Relaxed structures: amorphous SiO2/HfO2 with an oxide layer of 75% Li and 25% Ti

Each slab has the added oxide between SiO2 below and HfO2 above. Learned potentials melted, quenched and relaxed it. DFT then relaxed only its middle, for up to 12 steps.

A slab (Hf24Li6O103Si24Ti2), relaxed in r2SCAN:
159
Lattice="10.5 0 0 0 10.5 0 0 0 28" pbc="T T F"
O 0.847 8.879 5.244
O 0.932 1.259 5.46
O 0.265 6.257 5.571
O 2.784 7.264 5.587
Si 1.23 7.497 6.015
Si 0.783 10.255 6.095
O 1.045 3.868 6.165
O 8.918 4.305 6.233
O 5.348 8.243 6.197
O 4.71 5.647 6.324
Si 4.135 7.156 6.443
Si 10.377 4.962 6.478
Si 1.398 2.364 6.589
O 9.794 10.191 6.692
O 8.168 1.87 6.815
O 2.973 2.084 6.891
O 4.761 0.127 6.981
O 6.418 3.913 7.011
O 2.071 10.156 7.114
Si 7.937 3.423 7.188
O 7.31 9.97 7.196
Si 5.804 9.42 7.265
Si 8.584 0.428 7.439
Si 3.33 0.616 7.52
Si 5.347 4.935 7.64
O 1.03 7.616 7.644
O 0.608 2.029 7.97
O 10.328 5.417 8.04
O 3.703 7.353 8.002
O 4.253 4.157 8.549
O 5.888 6.121 8.662
O 8.192 3.64 8.762
Si 0.256 6.779 8.809
O 5.713 8.797 8.768
O 9.165 0.664 8.961
O 3.46 0.611 9.128
Si 4.938 7.411 9.059
Si 10.458 1.533 9.37
O 9.578 7.447 9.716
O 2.547 2.906 9.948
Si 4.049 3.536 10.004
O 1.066 0.71 10.235
O 1.052 6.268 10.198
Si 2.559 1.313 10.285
O 5.141 2.315 10.293
O 10.056 2.764 10.317
Si 8.735 3.682 10.288
O 4.437 7.266 10.537
O 9.072 5.154 10.816
Li 2.903 6.374 10.873
Si 10.041 6.46 11.006
O 4.124 4.561 11.258
Li 5.741 6.179 11.252
O 7.691 3.099 11.379
O 3.305 1.286 11.736
Si 4.936 1.518 11.708
O 5.438 0.07 12.207
O 10.095 6.762 12.526
O 6.763 6.68 12.661
O 5.592 2.615 12.771
Si 7.274 2.899 12.94
Li 8.405 5.959 13.078
Hf 3.872 4.391 13.315
O 4.302 6.312 13.523
O 7.992 1.643 13.648
O 2.011 4.647 13.646
O 3.271 9.58 13.629
Si 4.828 10.008 13.642
O 7.46 4.225 13.845
Li 0.819 6.198 13.843
Si 5.759 7.055 13.814
O 5.705 8.702 14.043
O 3.148 2.442 14.612
O 10.445 2.676 14.554
O 8.876 9.697 14.613
O 5.112 0.684 14.747
Ti 9.493 1.232 14.731
O 0.618 8.127 14.69
Ti 1.912 9.408 14.848
O 0.786 0.28 15.021
O 4.947 3.824 14.986
Li 7.024 9.864 15.158
O 6.189 6.476 15.308
Si 9.623 8.488 15.328
Si 4.607 2.153 15.444
Hf 1.619 3.582 15.437
O 8.951 6.987 15.424
O 0.483 5.322 15.563
Hf 6.687 4.421 15.77
O 6.279 2.408 16.274
Si 9.665 5.76 16.287
O 8.612 4.536 16.514
O 9.307 1.281 16.574
O 2.11 9.313 16.639
O 2.865 4.613 16.718
O 4.503 8.575 16.841
O 7.178 9.003 16.821
O 9.923 8.943 16.941
O 4.054 1.783 16.963
O 1.312 2.191 17.084
Hf 0.727 0.264 17.225
Hf 6.018 7.41 17.262
O 6.359 5.363 17.543
Li 0.739 7.494 17.469
O 9.833 6.254 17.827
Hf 5.807 1.846 18.222
Hf 3.389 8.957 18.4
Hf 8.327 9.255 18.369
Hf 8.919 2.066 18.469
Hf 3.097 5.44 18.492
O 2.181 7.233 18.479
O 7.414 0.573 18.568
Hf 2.801 2.241 18.597
O 7.313 3.243 18.61
Hf 8.156 5.225 18.617
O 2.122 0.234 18.684
O 7.608 7.333 18.716
O 9.952 0.208 18.908
O 4.619 3.417 18.943
O 4.724 7.159 18.94
O 4.749 0.225 18.992
O 9.758 3.769 19.009
O 2.006 3.928 19.138
O 3.516 1.946 20.602
O 8.763 1.944 20.598
O 3.511 5.438 20.604
O 8.76 5.438 20.605
O 3.514 8.937 20.605
O 8.763 8.935 20.604
O 0.789 1.94 20.798
O 6.04 1.939 20.794
O 0.786 5.439 20.807
O 6.037 5.438 20.801
O 0.788 8.937 20.801
O 6.038 8.938 20.798
Hf 4.926 0.189 21.087
Hf 10.177 0.189 21.085
Hf 4.923 3.688 21.086
Hf 10.173 3.689 21.091
Hf 4.923 7.186 21.088
Hf 10.174 7.188 21.094
Hf 2.261 1.939 22.186
Hf 7.511 1.939 22.182
Hf 2.26 5.437 22.19
Hf 7.508 5.437 22.189
Hf 2.259 8.937 22.189
Hf 7.509 8.937 22.186
O 1.113 0.19 22.612
O 3.554 0.191 22.557
O 6.363 0.19 22.612
O 8.802 0.191 22.552
O 1.111 3.687 22.618
O 3.552 3.688 22.56
O 6.361 3.687 22.611
O 8.802 3.687 22.562
O 1.111 7.191 22.621
O 3.551 7.188 22.559
O 6.361 7.189 22.614
O 8.801 7.188 22.564
